Relaxed structures from a DFT study of MoHCl4 adsorbed on Mo(110)

They can include metastable forms and reference structures, such as a clean host or a free molecule. Learned potentials proposed many of the starting structures, and made any amorphous part.

A slab (Cl4HMo65), relaxed in rev-vdW-DF2 with the first 32 atoms held:
70
Lattice="10.9074 0 0 -3.6358 10.2836 0 0 0 25" pbc="T T F"
Mo 0 0 6
Mo 2.727 0 6
Mo 5.454 0 6
Mo 8.181 0 6
Mo -0.909 2.571 6
Mo 1.818 2.571 6
Mo 4.545 2.571 6
Mo 7.272 2.571 6
Mo -1.818 5.142 6
Mo 0.909 5.142 6
Mo 3.636 5.142 6
Mo 6.363 5.142 6
Mo -2.727 7.713 6
Mo 0 7.713 6
Mo 2.727 7.713 6
Mo 5.454 7.713 6
Mo 0.909 1.285 8.226
Mo 3.636 1.285 8.226
Mo 6.363 1.285 8.226
Mo 9.089 1.285 8.226
Mo 0 3.856 8.226
Mo 2.727 3.856 8.226
Mo 5.454 3.856 8.226
Mo 8.181 3.856 8.226
Mo -0.909 6.427 8.226
Mo 1.818 6.427 8.226
Mo 4.545 6.427 8.226
Mo 7.272 6.427 8.226
Mo -1.818 8.998 8.226
Mo 0.909 8.998 8.226
Mo 3.636 8.998 8.226
Mo 6.363 8.998 8.226
Mo 7.251 2.539 10.44
Mo 4.534 2.55 10.448
Mo 0.022 7.73 10.439
Mo 1.8 10.272 10.447
Mo -0.002 0.005 10.472
Mo 2.711 0.016 10.48
Mo 1.8 2.594 10.457
Mo 9.988 2.565 10.461
Mo 3.648 5.141 10.477
Mo 6.362 5.122 10.451
Mo -1.815 5.16 10.464
Mo 0.901 5.153 10.479
Mo -2.701 7.736 10.463
Mo 2.75 7.704 10.469
Mo 5.454 7.701 10.46
Mo 4.538 10.271 10.468
Mo 9.098 1.241 12.626
Mo 3.672 1.304 12.599
Mo 6.309 1.317 12.618
Mo 2.746 3.826 12.59
Mo 8.14 3.753 12.599
Mo 5.405 3.895 12.626
Mo 1.868 6.402 12.632
Mo -1.728 8.995 12.645
Mo 0.905 9.027 12.571
Mo 3.67 8.978 12.6
Mo 6.331 9.069 12.637
Mo 0.843 1.368 12.659
Mo 0.027 3.857 12.702
Mo 7.291 6.435 12.652
Mo -0.931 6.518 12.664
Mo 4.501 6.469 12.675
Mo 8.626 5.436 14.524
Cl -3.041 9.902 14.549
Cl 7.777 1.998 14.581
Cl 5.934 5.443 14.644
Cl 0.191 5.47 14.729
H 8.335 6.08 16.145

A slab (Cl4HMo65), relaxed in rev-vdW-DF2 with the first 32 atoms held:
70
Lattice="10.9074 0 0 -3.6358 10.2836 0 0 0 25" pbc="T T F"
Mo 0 0 6
Mo 2.727 0 6
Mo 5.454 0 6
Mo 8.181 0 6
Mo -0.909 2.571 6
Mo 1.818 2.571 6
Mo 4.545 2.571 6
Mo 7.272 2.571 6
Mo -1.818 5.142 6
Mo 0.909 5.142 6
Mo 3.636 5.142 6
Mo 6.363 5.142 6
Mo -2.727 7.713 6
Mo 0 7.713 6
Mo 2.727 7.713 6
Mo 5.454 7.713 6
Mo 0.909 1.285 8.226
Mo 3.636 1.285 8.226
Mo 6.363 1.285 8.226
Mo 9.089 1.285 8.226
Mo 0 3.856 8.226
Mo 2.727 3.856 8.226
Mo 5.454 3.856 8.226
Mo 8.181 3.856 8.226
Mo -0.909 6.427 8.226
Mo 1.818 6.427 8.226
Mo 4.545 6.427 8.226
Mo 7.272 6.427 8.226
Mo -1.818 8.998 8.226
Mo 0.909 8.998 8.226
Mo 3.636 8.998 8.226
Mo 6.363 8.998 8.226
Mo 1.787 2.535 10.428
Mo 9.989 2.556 10.439
Mo 5.473 7.737 10.446
Mo 5.463 0 10.463
Mo 8.19 0.016 10.452
Mo 4.522 2.562 10.455
Mo 7.259 2.58 10.465
Mo -1.802 5.139 10.475
Mo 0.923 5.128 10.483
Mo 3.637 5.161 10.47
Mo 6.356 5.15 10.48
Mo -2.706 7.705 10.468
Mo 0.014 7.706 10.478
Mo 2.754 7.732 10.462
Mo -0.922 10.276 10.457
Mo 7.251 10.27 10.453
Mo 3.711 1.187 12.647
Mo 0.85 1.32 12.605
Mo 9.116 1.298 12.61
Mo 6.344 1.368 12.589
Mo 2.698 3.739 12.606
Mo 8.218 3.823 12.59
Mo -0.049 3.882 12.641
Mo 7.316 6.403 12.624
Mo -1.793 8.968 12.597
Mo 3.693 8.995 12.643
Mo 6.337 9.017 12.581
Mo 0.836 9.094 12.645
Mo 5.483 3.866 12.688
Mo -0.952 6.465 12.669
Mo 1.872 6.478 12.709
Mo 4.544 6.485 12.661
Mo 3.199 5.265 14.516
Cl 2.342 1.975 14.553
Cl 2.17 8.503 14.628
Cl 0.5 5.383 14.67
Cl 5.647 5.423 14.741
H 3.017 5.327 16.272

A slab (Cl4HMo65), relaxed in rev-vdW-DF2 with the first 32 atoms held:
70
Lattice="10.9074 0 0 -3.6358 10.2836 0 0 0 25" pbc="T T F"
Mo 0 0 6
Mo 2.727 0 6
Mo 5.454 0 6
Mo 8.181 0 6
Mo -0.909 2.571 6
Mo 1.818 2.571 6
Mo 4.545 2.571 6
Mo 7.272 2.571 6
Mo -1.818 5.142 6
Mo 0.909 5.142 6
Mo 3.636 5.142 6
Mo 6.363 5.142 6
Mo -2.727 7.713 6
Mo 0 7.713 6
Mo 2.727 7.713 6
Mo 5.454 7.713 6
Mo 0.909 1.285 8.226
Mo 3.636 1.285 8.226
Mo 6.363 1.285 8.226
Mo 9.089 1.285 8.226
Mo 0 3.856 8.226
Mo 2.727 3.856 8.226
Mo 5.454 3.856 8.226
Mo 8.181 3.856 8.226
Mo -0.909 6.427 8.226
Mo 1.818 6.427 8.226
Mo 4.545 6.427 8.226
Mo 7.272 6.427 8.226
Mo -1.818 8.998 8.226
Mo 0.909 8.998 8.226
Mo 3.636 8.998 8.226
Mo 6.363 8.998 8.226
Mo 2.704 0.006 10.449
Mo -1.805 5.171 10.447
Mo -2.712 7.727 10.438
Mo 1.793 10.265 10.434
Mo 4.513 10.272 10.448
Mo 10.896 0.011 10.467
Mo 4.561 2.548 10.464
Mo 1.824 2.563 10.456
Mo 7.26 2.561 10.477
Mo 9.99 2.585 10.482
Mo 0.91 5.144 10.473
Mo 3.66 5.129 10.482
Mo 6.383 5.143 10.481
Mo -0.005 7.729 10.451
Mo 2.726 7.703 10.451
Mo 5.464 7.706 10.473
Mo 6.345 1.182 12.643
Mo 0.954 1.284 12.627
Mo 3.593 1.315 12.626
Mo 0.122 3.827 12.617
Mo 2.711 3.901 12.581
Mo 1.84 6.432 12.601
Mo 7.249 6.443 12.632
Mo -0.991 6.466 12.623
Mo 4.441 6.492 12.648
Mo -1.82 8.98 12.601
Mo 0.9 8.966 12.55
Mo 3.646 8.953 12.615
Mo 6.376 8.998 12.567
Mo 9.107 1.264 12.71
Mo 8.245 3.897 12.693
Mo 5.607 3.828 12.781
Cl -1.09 4.827 14.541
Mo 7.435 2.246 14.583
Cl 5.736 5.693 14.577
Cl 4.962 2.157 14.687
Cl 9.641 1.398 15.12
H 7.264 2.107 16.324

A slab (Cl4HMo65), relaxed in rev-vdW-DF2 with the first 32 atoms held:
70
Lattice="10.9074 0 0 -3.6358 10.2836 0 0 0 25" pbc="T T F"
Mo 0 0 6
Mo 2.727 0 6
Mo 5.454 0 6
Mo 8.181 0 6
Mo -0.909 2.571 6
Mo 1.818 2.571 6
Mo 4.545 2.571 6
Mo 7.272 2.571 6
Mo -1.818 5.142 6
Mo 0.909 5.142 6
Mo 3.636 5.142 6
Mo 6.363 5.142 6
Mo -2.727 7.713 6
Mo 0 7.713 6
Mo 2.727 7.713 6
Mo 5.454 7.713 6
Mo 0.909 1.285 8.226
Mo 3.636 1.285 8.226
Mo 6.363 1.285 8.226
Mo 9.089 1.285 8.226
Mo 0 3.856 8.226
Mo 2.727 3.856 8.226
Mo 5.454 3.856 8.226
Mo 8.181 3.856 8.226
Mo -0.909 6.427 8.226
Mo 1.818 6.427 8.226
Mo 4.545 6.427 8.226
Mo 7.272 6.427 8.226
Mo -1.818 8.998 8.226
Mo 0.909 8.998 8.226
Mo 3.636 8.998 8.226
Mo 6.363 8.998 8.226
Mo -0.907 2.568 10.446
Mo 4.525 2.586 10.429
Mo 2.73 7.714 10.447
Mo 4.556 10.276 10.45
Mo 0.015 0 10.456
Mo 2.751 0.023 10.454
Mo 5.454 0.008 10.473
Mo 1.813 2.575 10.466
Mo 7.268 2.566 10.477
Mo 3.628 5.146 10.467
Mo 6.349 5.109 10.453
Mo 9.062 5.144 10.486
Mo 0.89 5.154 10.466
Mo -0.004 7.734 10.48
Mo 5.466 7.692 10.463
Mo 8.175 7.713 10.461
Mo 3.598 1.342 12.605
Mo 6.386 1.27 12.561
Mo 9.079 1.286 12.614
Mo 0.85 1.363 12.586
Mo 2.745 3.848 12.618
Mo 8.266 3.767 12.637
Mo -0.015 3.898 12.618
Mo 5.383 3.882 12.606
Mo 1.771 6.432 12.62
Mo 4.448 6.463 12.591
Mo 1.014 8.955 12.636
Mo 3.626 9.011 12.602
Mo -0.896 6.434 12.719
Mo 7.237 6.426 12.729
Mo 6.374 8.996 12.694
Mo -1.816 9.062 12.651
Cl 6.855 4.51 14.517
H -1.309 6.847 14.498
Cl -0.159 10.02 14.534
Mo 8.027 7.808 14.572
Cl 6.106 9.378 15.107
Cl 8.122 7.13 16.802

A slab (Cl4HMo65), relaxed in rev-vdW-DF2 with the first 32 atoms held:
70
Lattice="10.9074 0 0 -3.6358 10.2836 0 0 0 25" pbc="T T F"
Mo 0 0 6
Mo 2.727 0 6
Mo 5.454 0 6
Mo 8.181 0 6
Mo -0.909 2.571 6
Mo 1.818 2.571 6
Mo 4.545 2.571 6
Mo 7.272 2.571 6
Mo -1.818 5.142 6
Mo 0.909 5.142 6
Mo 3.636 5.142 6
Mo 6.363 5.142 6
Mo -2.727 7.713 6
Mo 0 7.713 6
Mo 2.727 7.713 6
Mo 5.454 7.713 6
Mo 0.909 1.285 8.226
Mo 3.636 1.285 8.226
Mo 6.363 1.285 8.226
Mo 9.089 1.285 8.226
Mo 0 3.856 8.226
Mo 2.727 3.856 8.226
Mo 5.454 3.856 8.226
Mo 8.181 3.856 8.226
Mo -0.909 6.427 8.226
Mo 1.818 6.427 8.226
Mo 4.545 6.427 8.226
Mo 7.272 6.427 8.226
Mo -1.818 8.998 8.226
Mo 0.909 8.998 8.226
Mo 3.636 8.998 8.226
Mo 6.363 8.998 8.226
Mo 0.032 0.031 10.435
Mo -0.902 2.59 10.437
Mo 0.888 5.139 10.45
Mo 2.748 -0.001 10.459
Mo 5.463 -0.001 10.468
Mo 1.823 2.574 10.478
Mo 4.562 2.556 10.464
Mo 7.281 2.561 10.476
Mo 3.613 5.119 10.461
Mo 6.34 5.153 10.486
Mo 9.072 5.152 10.457
Mo -2.722 7.735 10.454
Mo -0.003 7.713 10.473
Mo 2.728 7.676 10.462
Mo 5.44 7.695 10.463
Mo 4.56 10.278 10.465
Mo 0.908 1.319 12.557
Mo 3.656 1.265 12.619
Mo 9.095 1.318 12.638
Mo 2.708 3.827 12.561
Mo 5.478 3.796 12.62
Mo 8.226 3.833 12.585
Mo -0.01 3.871 12.604
Mo -0.944 6.425 12.591
Mo 7.247 6.39 12.648
Mo 0.866 9.026 12.593
Mo 3.68 8.984 12.617
Mo 6.459 9.08 12.558
Mo 6.316 1.308 12.662
Mo 4.476 6.386 12.717
Mo 1.79 6.46 12.663
Mo -1.785 8.959 12.7
Mo 5.269 8.106 14.609
Cl 7.807 0.272 14.659
Cl 6.071 5.793 14.803
Cl 3.018 6.952 14.892
Cl 7.596 9.162 14.857
H 5.154 8.324 16.341

A slab (Cl4HMo65), relaxed in rev-vdW-DF2 with the first 32 atoms held:
70
Lattice="10.9074 0 0 -3.6358 10.2836 0 0 0 25" pbc="T T F"
Mo 0 0 6
Mo 2.727 0 6
Mo 5.454 0 6
Mo 8.181 0 6
Mo -0.909 2.571 6
Mo 1.818 2.571 6
Mo 4.545 2.571 6
Mo 7.272 2.571 6
Mo -1.818 5.142 6
Mo 0.909 5.142 6
Mo 3.636 5.142 6
Mo 6.363 5.142 6
Mo -2.727 7.713 6
Mo 0 7.713 6
Mo 2.727 7.713 6
Mo 5.454 7.713 6
Mo 0.909 1.285 8.226
Mo 3.636 1.285 8.226
Mo 6.363 1.285 8.226
Mo 9.089 1.285 8.226
Mo 0 3.856 8.226
Mo 2.727 3.856 8.226
Mo 5.454 3.856 8.226
Mo 8.181 3.856 8.226
Mo -0.909 6.427 8.226
Mo 1.818 6.427 8.226
Mo 4.545 6.427 8.226
Mo 7.272 6.427 8.226
Mo -1.818 8.998 8.226
Mo 0.909 8.998 8.226
Mo 3.636 8.998 8.226
Mo 6.363 8.998 8.226
Mo 0.029 0.022 10.439
Mo 2.75 0.017 10.426
Mo 0.896 5.122 10.437
Mo 3.611 5.117 10.447
Mo 1.798 2.571 10.453
Mo 4.542 2.57 10.474
Mo 7.271 2.566 10.454
Mo 9.986 2.574 10.463
Mo 6.341 5.135 10.472
Mo 9.075 5.148 10.469
Mo -2.73 7.732 10.457
Mo 0.007 7.715 10.469
Mo 2.733 7.697 10.482
Mo 5.459 7.725 10.48
Mo 1.839 10.265 10.473
Mo 4.578 10.276 10.473
Mo 0.925 1.32 12.559
Mo 3.652 1.268 12.581
Mo 6.36 1.277 12.593
Mo 9.068 1.326 12.61
Mo 5.526 3.763 12.647
Mo 0.012 3.852 12.618
Mo 2.657 3.929 12.62
Mo 8.164 3.875 12.605
Mo -0.879 6.358 12.564
Mo 1.801 6.452 12.643
Mo -1.777 8.989 12.625
Mo 0.79 9.064 12.637
Mo 6.405 9.1 12.645
Mo 4.559 6.367 12.691
Mo 7.252 6.452 12.695
Mo 3.663 8.923 12.768
H 5.124 9.568 14.072
Cl 4.134 4.478 14.564
Mo 5.426 7.763 14.587
Cl 1.947 8.134 14.575
Cl 7.896 8.059 14.681
Cl 4.726 7.383 16.749
